Relaxed structures from a DFT study of S substituting for Ir at the Σ5 (310)[001] symmetric tilt grain boundary in CsCl-type IrAl

They can include metastable forms and reference structures, such as a clean host or a free molecule. Learned potentials proposed many of the starting structures, and made any amorphous part.

A slab (78 Al, 77 Ir and 1 S atoms), relaxed in r2SCAN with the first 24 atoms held:
156
Lattice="8.9808 0 0 0 9.4666 0 0 0 38.58" pbc="T T F"
Al 1.499 7.913 16.852
Al 4.492 7.913 16.852
Al 7.486 7.913 16.852
Al 1.499 1.309 17.515
Al 4.492 1.309 17.515
Al 7.486 1.309 17.515
Ir 0.002 5.98 17.542
Ir 2.995 5.98 17.542
Ir 5.989 5.98 17.542
Al 1.499 4.112 18.808
Al 4.492 4.112 18.808
Al 7.486 4.112 18.808
Ir 0.002 9.014 18.815
Ir 2.995 9.014 18.815
Ir 5.989 9.014 18.815
Al 1.499 1.297 20.113
Al 4.492 1.297 20.113
Al 7.486 1.297 20.113
Ir 0.002 5.979 20.097
Ir 2.995 5.979 20.097
Ir 5.989 5.979 20.097
Al 1.499 7.908 20.777
Al 4.492 7.908 20.777
Al 7.486 7.908 20.777
Al 1.501 5.065 6.49
Al 4.495 5.065 6.491
Al 7.488 5.065 6.491
Ir 0.005 3.241 7.345
Ir 2.999 3.241 7.345
Ir 5.993 3.241 7.345
Al 1.501 1.297 8.037
Al 4.494 1.297 8.037
Al 7.488 1.297 8.037
Ir 0.004 6.147 8.191
Ir 2.997 6.147 8.191
Ir 5.991 6.147 8.191
Al 1.5 4.261 9.11
Al 4.494 4.261 9.11
Al 7.488 4.261 9.11
Ir 0.002 8.995 9.115
Ir 2.995 8.995 9.115
Ir 5.989 8.995 9.115
Al 1.5 7.113 9.977
Al 4.493 7.113 9.977
Al 7.487 7.113 9.977
Ir 0.003 2.336 10.098
Ir 2.997 2.336 10.098
Ir 5.991 2.336 10.098
Al 1.5 0.414 10.931
Al 4.493 0.414 10.931
Al 7.487 0.414 10.931
Ir 0.003 5.187 11.028
Ir 2.997 5.187 11.027
Ir 5.99 5.187 11.028
Al 1.5 3.264 11.929
Al 4.493 3.264 11.93
Al 7.487 3.264 11.93
Ir 0.003 7.99 11.965
Ir 2.996 7.99 11.965
Ir 5.99 7.99 11.965
Ir 0.002 1.347 12.908
Ir 2.996 1.347 12.907
Ir 5.99 1.347 12.908
Al 1.5 6.108 12.904
Al 4.493 6.108 12.904
Al 7.487 6.108 12.904
Ir 0.003 4.191 13.834
Ir 2.996 4.191 13.834
Ir 5.99 4.191 13.834
Al 1.499 8.906 13.831
Al 4.493 8.906 13.831
Al 7.486 8.906 13.831
Al 1.499 2.299 14.801
Al 4.493 2.299 14.801
Al 7.487 2.299 14.801
Ir 0.002 7.035 14.796
Ir 2.996 7.036 14.795
Ir 5.989 7.036 14.795
Ir 0.002 0.338 15.744
Ir 2.996 0.339 15.743
Ir 5.989 0.338 15.744
Al 1.499 5.123 15.733
Al 4.493 5.124 15.734
Al 7.486 5.124 15.734
Ir 0.003 3.208 16.716
Ir 2.997 3.208 16.715
Ir 5.989 3.208 16.716
Ir 0.002 3.203 20.903
Ir 2.995 3.202 20.904
Ir 5.99 3.204 20.904
Ir 0.002 0.33 21.888
Ir 2.996 0.331 21.89
Ir 5.989 0.332 21.891
Al 1.5 5.12 21.896
Al 4.492 5.12 21.897
Al 7.485 5.12 21.897
Al 1.498 2.297 22.809
Al 4.493 2.298 22.811
Al 7.486 2.297 22.81
Ir 0.003 7.027 22.849
Ir 2.996 7.029 22.858
Ir 5.989 7.029 22.854
Ir 0.003 4.185 23.794
Ir 2.995 4.182 23.793
Ir 5.989 4.183 23.792
Al 1.5 8.89 23.805
Al 4.492 8.891 23.806
Al 7.486 8.89 23.804
Ir 0.004 1.343 24.706
Ir 2.994 1.349 24.711
Ir 5.989 1.347 24.707
Al 1.503 6.096 24.738
Al 4.489 6.096 24.741
Al 7.488 6.096 24.736
Al 1.498 3.262 25.689
Al 4.486 3.262 25.689
Al 7.491 3.26 25.684
Ir 0.005 7.979 25.697
Ir 2.994 7.989 25.711
Ir 5.989 7.983 25.7
Al 4.488 0.435 26.642
Al 7.495 0.422 26.642
Ir 2.993 5.147 26.616
Ir 5.993 5.147 26.607
Ir 0.006 5.154 26.621
Al 1.5 0.431 26.655
Ir 0.002 2.343 27.536
Ir 5.991 2.331 27.523
Ir 2.985 2.351 27.555
Al 4.493 7.039 27.648
Al 7.489 7.043 27.648
Al 1.503 7.038 27.652
Ir 0.016 9 28.531
Ir 3.005 8.985 28.507
Ir 5.986 8.967 28.482
Al 1.461 4.275 28.646
Al 4.529 4.265 28.604
Al 7.511 4.31 28.597
Al 7.467 1.377 29.439
Al 1.466 1.409 29.543
Al 4.475 1.424 29.463
Ir 3.019 6.146 29.454
Ir 5.984 6.167 29.466
Ir 8.979 6.23 29.491
Ir 6.034 3.27 30.329
Ir 8.922 3.182 30.414
Ir 3.023 3.306 30.38
Al 1.562 7.943 30.443
Al 7.431 7.991 30.467
Al 4.472 7.933 30.561
Ir 5.972 0.419 31.242
Ir 2.922 0.388 31.308
Al 8.108 1.375 31.974
Al 4.535 2.264 32.072
Al 1.56 2.616 32.155
S 1.112 0.6 33.068

A slab (78 Al and 78 Ir atoms), relaxed in r2SCAN with the first 24 atoms held:
156
Lattice="8.9808 0 0 0 9.4666 0 0 0 38.58" pbc="T T F"
Al 1.499 7.913 16.852
Al 4.492 7.913 16.852
Al 7.486 7.913 16.852
Al 1.499 1.309 17.515
Al 4.492 1.309 17.515
Al 7.486 1.309 17.515
Ir 0.002 5.98 17.542
Ir 2.995 5.98 17.542
Ir 5.989 5.98 17.542
Al 1.499 4.112 18.808
Al 4.492 4.112 18.808
Al 7.486 4.112 18.808
Ir 0.002 9.014 18.815
Ir 2.995 9.014 18.815
Ir 5.989 9.014 18.815
Al 1.499 1.297 20.113
Al 4.492 1.297 20.113
Al 7.486 1.297 20.113
Ir 0.002 5.979 20.097
Ir 2.995 5.979 20.097
Ir 5.989 5.979 20.097
Al 1.499 7.908 20.777
Al 4.492 7.908 20.777
Al 7.486 7.908 20.777
Al 1.501 5.065 6.491
Al 4.495 5.065 6.491
Al 7.488 5.065 6.491
Ir 0.005 3.241 7.345
Ir 2.999 3.241 7.345
Ir 5.993 3.24 7.345
Al 1.501 1.296 8.037
Al 4.494 1.296 8.037
Al 7.488 1.296 8.037
Ir 0.004 6.146 8.191
Ir 2.997 6.146 8.191
Ir 5.991 6.146 8.191
Al 1.501 4.26 9.11
Al 4.494 4.26 9.11
Al 7.488 4.26 9.11
Ir 0.002 8.995 9.116
Ir 2.995 8.995 9.115
Ir 5.989 8.995 9.115
Al 1.5 7.113 9.977
Al 4.494 7.113 9.977
Al 7.487 7.113 9.977
Ir 0.004 2.336 10.098
Ir 2.997 2.336 10.098
Ir 5.991 2.336 10.098
Al 1.5 0.414 10.931
Al 4.493 0.414 10.931
Al 7.487 0.414 10.931
Ir 0.003 5.186 11.027
Ir 2.997 5.186 11.028
Ir 5.99 5.186 11.028
Al 1.5 3.263 11.93
Al 4.493 3.263 11.93
Al 7.487 3.263 11.93
Ir 0.003 7.99 11.965
Ir 2.996 7.99 11.965
Ir 5.99 7.99 11.965
Ir 0.003 1.346 12.908
Ir 2.996 1.346 12.908
Ir 5.99 1.346 12.908
Al 1.5 6.107 12.904
Al 4.493 6.107 12.904
Al 7.487 6.107 12.904
Ir 0.003 4.191 13.834
Ir 2.996 4.191 13.834
Ir 5.99 4.191 13.834
Al 1.499 8.906 13.831
Al 4.493 8.906 13.831
Al 7.486 8.906 13.831
Al 1.499 2.299 14.801
Al 4.493 2.299 14.801
Al 7.487 2.299 14.801
Ir 0.002 7.035 14.795
Ir 2.996 7.035 14.796
Ir 5.989 7.036 14.795
Ir 0.002 0.338 15.744
Ir 2.996 0.338 15.743
Ir 5.989 0.338 15.744
Al 1.499 5.123 15.734
Al 4.493 5.124 15.734
Al 7.486 5.124 15.734
Ir 0.003 3.208 16.716
Ir 2.997 3.208 16.716
Ir 5.99 3.208 16.715
Ir 0.002 3.204 20.904
Ir 2.994 3.203 20.904
Ir 5.989 3.204 20.904
Ir 0.002 0.332 21.889
Ir 2.996 0.332 21.89
Ir 5.988 0.333 21.89
Al 1.5 5.122 21.897
Al 4.493 5.122 21.898
Al 7.484 5.122 21.898
Al 1.499 2.299 22.81
Al 4.492 2.3 22.81
Al 7.486 2.3 22.81
Ir 0.002 7.028 22.846
Ir 2.996 7.03 22.858
Ir 5.988 7.03 22.855
Ir 0.004 4.188 23.793
Ir 2.995 4.186 23.794
Ir 5.988 4.186 23.794
Al 1.5 8.892 23.805
Al 4.492 8.892 23.808
Al 7.484 8.891 23.803
Ir 0.004 1.347 24.705
Ir 2.994 1.35 24.709
Ir 5.988 1.352 24.705
Al 1.503 6.098 24.741
Al 4.49 6.098 24.747
Al 7.486 6.098 24.739
Al 1.499 3.266 25.688
Al 4.483 3.269 25.69
Al 7.495 3.268 25.681
Ir 0.004 7.98 25.687
Ir 2.994 7.99 25.715
Ir 5.985 7.985 25.7
Al 7.489 0.428 26.631
Ir 0.009 5.154 26.624
Ir 2.993 5.152 26.627
Ir 5.99 5.151 26.616
Al 1.506 0.431 26.652
Al 4.484 0.434 26.65
Ir 0.005 2.346 27.532
Ir 5.994 2.346 27.513
Ir 2.984 2.355 27.55
Al 7.49 7.047 27.637
Al 4.487 7.036 27.668
Al 1.502 7.051 27.657
Ir 0.004 9.006 28.505
Ir 3.001 8.988 28.525
Ir 5.992 8.964 28.471
Al 4.508 4.292 28.645
Al 7.526 4.301 28.607
Al 1.462 4.28 28.661
Al 7.459 1.392 29.426
Al 4.515 1.464 29.424
Al 1.465 1.379 29.523
Ir 2.979 6.181 29.487
Ir 6.013 6.173 29.471
Ir 8.974 6.24 29.483
Ir 6.045 3.289 30.339
Ir 8.938 3.16 30.43
Ir 2.986 3.272 30.391
Al 4.515 7.891 30.543
Al 1.449 8.013 30.536
Al 7.499 8.035 30.514
Ir 5.948 0.408 31.208
Ir 3.093 0.389 31.271
Al 8.098 1.252 31.95
Al 1.55 2.273 32.121
Al 4.562 2.287 32.066
Ir 1.001 9.418 32.635

A slab (78 Al, 77 Ir and 1 S atoms), relaxed in r2SCAN with the first 24 atoms held:
156
Lattice="8.9808 0 0 0 9.4666 0 0 0 38.58" pbc="T T F"
Al 1.499 7.913 16.852
Al 4.492 7.913 16.852
Al 7.486 7.913 16.852
Al 1.499 1.309 17.515
Al 4.492 1.309 17.515
Al 7.486 1.309 17.515
Ir 0.002 5.98 17.542
Ir 2.995 5.98 17.542
Ir 5.989 5.98 17.542
Al 1.499 4.112 18.808
Al 4.492 4.112 18.808
Al 7.486 4.112 18.808
Ir 0.002 9.014 18.815
Ir 2.995 9.014 18.815
Ir 5.989 9.014 18.815
Al 1.499 1.297 20.113
Al 4.492 1.297 20.113
Al 7.486 1.297 20.113
Ir 0.002 5.979 20.097
Ir 2.995 5.979 20.097
Ir 5.989 5.979 20.097
Al 1.499 7.908 20.777
Al 4.492 7.908 20.777
Al 7.486 7.908 20.777
Al 4.495 5.114 6.485
Al 7.434 5.14 6.592
Al 1.34 5.184 6.587
S 1.118 7.516 7.192
Ir 2.969 3.366 7.343
Ir 5.96 3.263 7.368
Ir 8.94 3.336 7.363
Al 4.468 1.335 8.018
Al 7.438 1.318 8.067
Al 1.559 1.424 8.068
Ir 5.916 6.14 8.227
Ir 2.923 6.313 8.181
Ir 0.105 9.025 9
Al 1.488 4.298 9.139
Al 4.476 4.262 9.133
Al 7.475 4.297 9.136
Ir 3.016 9.034 9.131
Ir 5.977 8.969 9.081
Al 7.569 7.092 9.841
Al 1.451 7.081 10.013
Al 4.481 7.13 10.023
Ir 5.987 2.336 10.105
Ir 8.974 2.322 10.084
Ir 2.996 2.354 10.103
Al 1.501 0.421 10.941
Al 4.51 0.418 10.936
Al 7.482 0.389 10.887
Ir 3.006 5.194 11.024
Ir 5.995 5.198 11.035
Ir 8.978 5.196 11.006
Al 1.491 3.269 11.933
Al 4.502 3.274 11.94
Al 7.484 3.262 11.933
Ir 8.975 7.994 11.928
Ir 2.989 7.992 11.968
Ir 6.002 7.991 11.953
Ir -0.001 1.347 12.892
Ir 5.993 1.348 12.907
Ir 2.998 1.35 12.903
Al 1.496 6.107 12.91
Al 4.497 6.115 12.91
Al 7.485 6.112 12.906
Ir 0.001 4.187 13.84
Ir 2.995 4.194 13.83
Ir 5.991 4.194 13.836
Al 1.493 8.909 13.824
Al 4.499 8.907 13.823
Al 7.486 8.909 13.823
Al 1.499 2.296 14.799
Al 4.494 2.299 14.801
Al 7.485 2.296 14.803
Ir 0.001 7.04 14.784
Ir 2.994 7.039 14.795
Ir 5.99 7.038 14.796
Ir 0.002 0.34 15.737
Ir 2.995 0.339 15.739
Ir 5.99 0.339 15.742
Al 1.5 5.126 15.735
Al 4.491 5.125 15.735
Al 7.486 5.127 15.737
Ir 0.002 3.207 16.718
Ir 2.995 3.208 16.713
Ir 5.991 3.208 16.715
Ir 0.002 3.203 20.903
Ir 2.996 3.203 20.904
Ir 5.988 3.203 20.903
Ir 0.002 0.332 21.89
Ir 2.995 0.331 21.89
Ir 5.989 0.332 21.89
Al 1.499 5.12 21.896
Al 4.492 5.121 21.896
Al 7.485 5.12 21.896
Al 1.499 2.296 22.81
Al 4.492 2.296 22.81
Al 7.486 2.296 22.81
Ir 0.002 7.03 22.852
Ir 2.995 7.03 22.853
Ir 5.989 7.03 22.853
Ir 0.002 4.183 23.789
Ir 2.995 4.183 23.789
Ir 5.989 4.183 23.789
Al 1.498 8.891 23.808
Al 4.492 8.891 23.808
Al 7.486 8.891 23.808
Ir 0.002 1.347 24.709
Ir 2.996 1.347 24.709
Ir 5.989 1.346 24.709
Al 1.499 6.098 24.734
Al 4.492 6.098 24.734
Al 7.486 6.098 24.734
Al 1.499 3.261 25.683
Al 4.493 3.261 25.683
Al 7.486 3.261 25.683
Ir 0.002 7.982 25.702
Ir 2.995 7.982 25.702
Ir 5.989 7.982 25.702
Ir 0.002 5.151 26.605
Ir 2.996 5.151 26.605
Ir 5.989 5.151 26.605
Al 1.499 0.422 26.651
Al 4.493 0.422 26.651
Al 7.486 0.422 26.651
Ir 0.003 2.34 27.537
Ir 2.996 2.34 27.537
Ir 5.99 2.34 27.537
Al 1.499 7.04 27.66
Al 4.493 7.04 27.66
Al 7.486 7.04 27.66
Ir 0.003 8.967 28.494
Ir 2.996 8.967 28.494
Ir 5.99 8.967 28.494
Al 1.499 4.286 28.592
Al 4.493 4.287 28.592
Al 7.486 4.286 28.591
Al 1.499 1.416 29.47
Al 4.493 1.416 29.47
Al 7.487 1.416 29.47
Ir 0.001 6.163 29.474
Ir 2.995 6.163 29.474
Ir 5.989 6.163 29.474
Ir 0.003 3.306 30.367
Ir 2.996 3.306 30.367
Ir 5.99 3.306 30.367
Al 1.5 7.923 30.558
Al 4.493 7.923 30.558
Al 7.487 7.923 30.558
Ir 0.004 0.408 31.243
Ir 2.997 0.408 31.243
Ir 5.991 0.408 31.243
Al 1.5 2.237 32.082
Al 4.493 2.237 32.082
Al 7.487 2.237 32.083

A slab (78 Al, 77 Ir and 1 S atoms), relaxed in r2SCAN with the first 24 atoms held:
156
Lattice="8.9808 0 0 0 9.4666 0 0 0 38.58" pbc="T T F"
Al 1.499 7.913 16.852
Al 4.492 7.913 16.852
Al 7.486 7.913 16.852
Al 1.499 1.309 17.515
Al 4.492 1.309 17.515
Al 7.486 1.309 17.515
Ir 0.002 5.98 17.542
Ir 2.995 5.98 17.542
Ir 5.989 5.98 17.542
Al 1.499 4.112 18.808
Al 4.492 4.112 18.808
Al 7.486 4.112 18.808
Ir 0.002 9.014 18.815
Ir 2.995 9.014 18.815
Ir 5.989 9.014 18.815
Al 1.499 1.297 20.113
Al 4.492 1.297 20.113
Al 7.486 1.297 20.113
Ir 0.002 5.979 20.097
Ir 2.995 5.979 20.097
Ir 5.989 5.979 20.097
Al 1.499 7.908 20.777
Al 4.492 7.908 20.777
Al 7.486 7.908 20.777
Al 1.501 5.066 6.491
Al 4.495 5.066 6.491
Al 7.488 5.065 6.491
Ir 0.006 3.241 7.345
Ir 2.999 3.241 7.345
Ir 5.993 3.241 7.345
Al 1.501 1.297 8.037
Al 4.494 1.297 8.037
Al 7.488 1.297 8.037
Ir 0.004 6.147 8.192
Ir 2.997 6.147 8.192
Ir 5.991 6.147 8.191
Al 1.501 4.261 9.11
Al 4.494 4.261 9.11
Al 7.488 4.261 9.11
Ir 0.002 8.996 9.115
Ir 2.995 8.996 9.115
Ir 5.989 8.996 9.115
Al 1.5 7.113 9.977
Al 4.494 7.113 9.977
Al 7.487 7.113 9.977
Ir 0.004 2.337 10.098
Ir 2.997 2.336 10.098
Ir 5.991 2.336 10.098
Al 1.5 0.414 10.931
Al 4.493 0.414 10.931
Al 7.487 0.414 10.931
Ir 0.003 5.187 11.028
Ir 2.997 5.187 11.028
Ir 5.991 5.187 11.027
Al 1.5 3.264 11.93
Al 4.493 3.264 11.93
Al 7.487 3.264 11.93
Ir 0.003 7.99 11.965
Ir 2.996 7.99 11.965
Ir 5.99 7.99 11.965
Ir 0.003 1.347 12.907
Ir 2.996 1.347 12.907
Ir 5.99 1.347 12.907
Al 1.5 6.108 12.905
Al 4.493 6.108 12.904
Al 7.487 6.108 12.904
Ir 0.003 4.191 13.834
Ir 2.996 4.191 13.834
Ir 5.99 4.191 13.833
Al 1.499 8.907 13.83
Al 4.493 8.906 13.831
Al 7.486 8.907 13.831
Al 1.499 2.299 14.801
Al 4.493 2.299 14.801
Al 7.486 2.299 14.801
Ir 0.002 7.036 14.795
Ir 2.996 7.036 14.795
Ir 5.989 7.036 14.795
Ir 0.002 0.339 15.743
Ir 2.996 0.339 15.743
Ir 5.989 0.339 15.743
Al 1.499 5.124 15.734
Al 4.493 5.124 15.734
Al 7.486 5.124 15.734
Ir 0.003 3.208 16.716
Ir 2.997 3.208 16.716
Ir 5.989 3.208 16.715
Ir 0.002 3.203 20.902
Ir 2.995 3.203 20.905
Ir 5.99 3.203 20.906
Ir 0.002 0.334 21.893
Ir 2.996 0.331 21.891
Ir 5.989 0.333 21.894
Al 1.5 5.123 21.895
Al 4.493 5.122 21.896
Al 7.484 5.123 21.896
Al 1.498 2.297 22.808
Al 4.494 2.298 22.811
Al 7.485 2.297 22.81
Ir 0.002 7.032 22.855
Ir 2.996 7.03 22.853
Ir 5.989 7.03 22.857
Ir 0.001 4.187 23.789
Ir 2.995 4.186 23.791
Ir 5.989 4.188 23.801
Al 1.498 8.892 23.805
Al 4.493 8.889 23.811
Al 7.488 8.891 23.808
Ir 0.002 1.354 24.716
Ir 2.994 1.352 24.706
Ir 5.991 1.351 24.717
Al 1.502 6.101 24.732
Al 4.485 6.099 24.74
Al 7.489 6.099 24.736
Al 1.497 3.269 25.682
Al 4.488 3.268 25.686
Al 7.488 3.263 25.68
Ir 0.005 7.984 25.701
Ir 2.99 7.983 25.7
Ir 5.997 7.979 25.704
Al 1.497 0.427 26.638
Al 4.485 0.428 26.631
Al 7.495 0.424 26.645
Ir 2.986 5.149 26.617
Ir 0.009 5.173 26.634
Ir 5.987 5.156 26.629
Ir 2.986 2.35 27.537
Ir 5.986 2.328 27.561
Ir 0.01 2.362 27.557
Al 4.495 7.038 27.619
Al 1.462 7.011 27.713
Al 7.543 7.012 27.699
Al 7.53 4.263 28.504
Ir 0.006 8.941 28.474
Ir 5.98 8.935 28.479
Ir 3.001 8.963 28.471
Al 4.504 4.254 28.585
Al 1.418 4.384 28.677
Al 1.513 1.414 29.445
Al 4.461 1.424 29.444
Ir 3.054 6.182 29.439
Al 7.483 1.401 29.466
Ir 6.103 6.124 29.549
Ir 2.965 3.336 30.364
Ir 8.886 3.303 30.442
Al 1.569 7.926 30.442
Ir 6.046 3.384 30.459
Al 7.441 8.034 30.465
Al 4.497 7.929 30.564
Ir 0.046 0.331 31.2
Ir 3.001 0.428 31.229
Ir 5.93 0.444 31.213
S 7.479 5.139 31.177
Al 1.496 2.215 32.076
Al 4.455 2.268 32.072
Al 7.511 2.024 32.166

A slab (78 Al, 77 Ir and 1 S atoms), relaxed in r2SCAN with the first 24 atoms held:
156
Lattice="8.9808 0 0 0 9.4666 0 0 0 38.58" pbc="T T F"
Al 1.499 7.913 16.852
Al 4.492 7.913 16.852
Al 7.486 7.913 16.852
Al 1.499 1.309 17.515
Al 4.492 1.309 17.515
Al 7.486 1.309 17.515
Ir 0.002 5.98 17.542
Ir 2.995 5.98 17.542
Ir 5.989 5.98 17.542
Al 1.499 4.112 18.808
Al 4.492 4.112 18.808
Al 7.486 4.112 18.808
Ir 0.002 9.014 18.815
Ir 2.995 9.014 18.815
Ir 5.989 9.014 18.815
Al 1.499 1.297 20.113
Al 4.492 1.297 20.113
Al 7.486 1.297 20.113
Ir 0.002 5.979 20.097
Ir 2.995 5.979 20.097
Ir 5.989 5.979 20.097
Al 1.499 7.908 20.777
Al 4.492 7.908 20.777
Al 7.486 7.908 20.777
Al 1.501 5.064 6.491
Al 4.495 5.064 6.491
Al 7.488 5.064 6.491
Ir 0.006 3.24 7.345
Ir 2.999 3.24 7.345
Ir 5.993 3.24 7.345
Al 1.501 1.296 8.037
Al 4.494 1.296 8.037
Al 7.488 1.296 8.037
Ir 0.004 6.146 8.191
Ir 2.997 6.146 8.191
Ir 5.991 6.145 8.191
Al 1.501 4.26 9.11
Al 4.494 4.26 9.11
Al 7.488 4.26 9.11
Ir 0.002 8.994 9.115
Ir 2.995 8.994 9.116
Ir 5.989 8.994 9.115
Al 1.5 7.112 9.977
Al 4.494 7.112 9.977
Al 7.487 7.112 9.977
Ir 0.004 2.336 10.098
Ir 2.997 2.335 10.099
Ir 5.991 2.336 10.098
Al 1.5 0.413 10.931
Al 4.493 0.413 10.931
Al 7.487 0.413 10.931
Ir 0.003 5.186 11.027
Ir 2.997 5.186 11.028
Ir 5.99 5.186 11.028
Al 1.5 3.263 11.93
Al 4.493 3.263 11.93
Al 7.487 3.263 11.93
Ir 0.003 7.989 11.965
Ir 2.996 7.989 11.965
Ir 5.99 7.989 11.965
Ir 0.003 1.346 12.907
Ir 2.996 1.346 12.908
Ir 5.99 1.346 12.908
Al 1.499 6.107 12.904
Al 4.493 6.107 12.904
Al 7.487 6.107 12.904
Ir 0.003 4.191 13.833
Ir 2.996 4.19 13.834
Ir 5.99 4.19 13.834
Al 1.499 8.906 13.831
Al 4.493 8.906 13.831
Al 7.487 8.906 13.831
Al 1.499 2.299 14.801
Al 4.493 2.299 14.801
Al 7.487 2.299 14.801
Ir 0.002 7.035 14.795
Ir 2.996 7.035 14.796
Ir 5.989 7.035 14.796
Ir 0.002 0.338 15.743
Ir 2.996 0.338 15.744
Ir 5.989 0.338 15.744
Al 1.498 5.123 15.734
Al 4.493 5.123 15.734
Al 7.487 5.123 15.734
Ir 0.003 3.207 16.715
Ir 2.996 3.208 16.716
Ir 5.99 3.208 16.716
Ir 0.002 3.203 20.904
Ir 2.996 3.205 20.904
Ir 5.989 3.204 20.903
Ir 0.002 0.334 21.893
Ir 2.995 0.332 21.888
Ir 5.989 0.333 21.89
Al 1.499 5.121 21.898
Al 4.493 5.122 21.899
Al 7.486 5.121 21.897
Al 1.498 2.3 22.811
Al 4.493 2.3 22.811
Al 7.487 2.3 22.812
Ir 0.002 7.031 22.849
Ir 2.996 7.032 22.855
Ir 5.989 7.032 22.854
Ir 0.002 4.188 23.798
Ir 2.995 4.186 23.793
Ir 5.991 4.186 23.793
Al 1.5 8.895 23.806
Al 4.492 8.895 23.807
Al 7.486 8.895 23.806
Ir 0.002 1.351 24.72
Ir 2.994 1.35 24.703
Ir 5.992 1.351 24.709
Al 1.498 6.101 24.736
Al 4.493 6.101 24.741
Al 7.488 6.103 24.734
Al 1.494 3.266 25.691
Al 4.493 3.263 25.69
Al 7.492 3.264 25.695
Ir 0.002 7.985 25.7
Ir 2.994 7.991 25.706
Ir 5.992 7.991 25.704
Al 4.489 0.44 26.641
Ir 0.001 5.16 26.628
Ir 2.991 5.157 26.607
Ir 6 5.156 26.608
Al 1.495 0.432 26.657
Al 7.495 0.431 26.655
Ir 2.985 2.347 27.526
Ir 6.003 2.344 27.541
Ir 0.005 2.354 27.567
Al 4.493 7.05 27.649
Al 1.5 7.053 27.651
Al 7.486 7.056 27.651
Ir 0.002 9.011 28.549
Ir 2.998 8.984 28.5
Ir 5.983 8.986 28.495
Al 1.458 4.294 28.622
Al 4.513 4.288 28.558
Al 7.52 4.295 28.643
Al 4.483 1.439 29.448
Al 1.474 1.395 29.548
Al 7.51 1.394 29.512
Ir 3.002 6.143 29.451
Ir 5.992 6.166 29.463
Ir 8.979 6.254 29.498
Ir 3.025 3.307 30.33
Ir 5.974 3.309 30.359
Ir 0.012 3.224 30.454
Al 4.491 7.912 30.514
Al 1.565 7.969 30.476
Al 7.423 8.006 30.489
Ir 3.016 0.381 31.223
Ir 5.964 0.463 31.228
Al 7.459 2.203 32.06
Al 1.592 2.483 32.141
Al 4.485 2.352 32.16
S 2.913 1.263 33.515
